Relaxed surfaces of ZrPb2O6 (Pbcn)

Miller indices refer to the conventional cell with roughly a = 5.0 Å, b = 17.8 Å, c = 5.4 Å. A slab's termination, or an adsorbate's site, needn't be the most stable one. Unless it was free, the lattice is the bulk crystal's, which may come from another functional.

A (010) slab with H added as an adsorbate (1 H, 24 O, 8 Pb and 4 Zr atoms), relaxed in r2SCAN with the first 12 atoms held:
37
Lattice="5.0234 0 0 0 5.3817 0 0 0 31.5672" pbc="T T F"
O 1.43 0.004 6.453
O 3.587 2.678 6.451
Pb 5.018 4.033 7.137
Zr 2.508 1.343 7.548
O 3.999 0.118 8.239
O 1.017 2.568 8.237
O 1.554 0.081 9.26
O 3.463 2.608 9.259
Pb 5.019 1.344 9.947
Pb 2.509 4.036 10.544
O 3.843 0.188 11.275
O 1.173 2.5 11.271
O 3.645 3.042 12.231
O 1.369 5.031 12.229
Pb 2.505 1.347 12.818
Zr 5.017 4.04 13.41
O 3.914 0.333 14.045
O 1.098 2.367 14.043
O 1.112 5.048 15.044
O 3.907 3.04 15.053
Zr 5.022 1.349 15.643
Pb 2.51 4.05 16.314
O 3.649 0.424 16.858
O 1.332 2.322 16.865
O 3.721 3.04 17.948
O 1.244 5.09 17.905
Pb 2.492 1.367 18.531
Pb 0.019 4.05 19.267
O 3.593 0.166 19.899
O 1.339 2.474 19.941
O 1.026 5.159 20.949
O 4.004 3.137 21.016
Zr 2.741 4.555 21.699
Pb 0.26 1.648 21.905
O 3.459 0.634 22.781
O 1.89 3.088 22.993
H 2.476 2.342 23.229

A (010) slab (24 O, 8 Pb and 4 Zr atoms), relaxed in r2SCAN with the first 12 atoms held:
36
Lattice="5.0234 0 0 0 5.3817 0 0 0 31.5672" pbc="T T F"
O 1.43 0.004 6.453
O 3.587 2.678 6.451
Pb 5.018 4.033 7.137
Zr 2.508 1.343 7.548
O 3.999 0.118 8.239
O 1.017 2.568 8.237
O 1.554 0.081 9.26
O 3.463 2.608 9.259
Pb 5.019 1.344 9.947
Pb 2.509 4.036 10.544
O 3.843 0.188 11.275
O 1.173 2.5 11.271
O 3.643 3.036 12.218
O 1.372 5.036 12.218
Pb 2.505 1.347 12.831
Zr 5.017 4.039 13.382
O 3.909 0.322 14.054
O 1.102 2.374 14.053
O 3.909 3.013 15.008
O 1.103 5.066 15.008
Zr 5.018 1.348 15.68
Pb 2.507 4.041 16.23
O 3.64 0.352 16.844
O 1.368 2.351 16.844
O 3.839 2.884 17.788
O 1.169 5.198 17.785
Pb 2.502 1.349 18.517
Pb 5.019 4.04 19.112
O 1.55 2.775 19.805
O 3.46 5.303 19.799
O 3.997 2.825 20.827
O 1.019 5.274 20.815
Zr 2.511 4.054 21.513
Pb 0.004 1.361 21.92
O 3.594 0.008 22.608
O 1.434 2.716 22.609
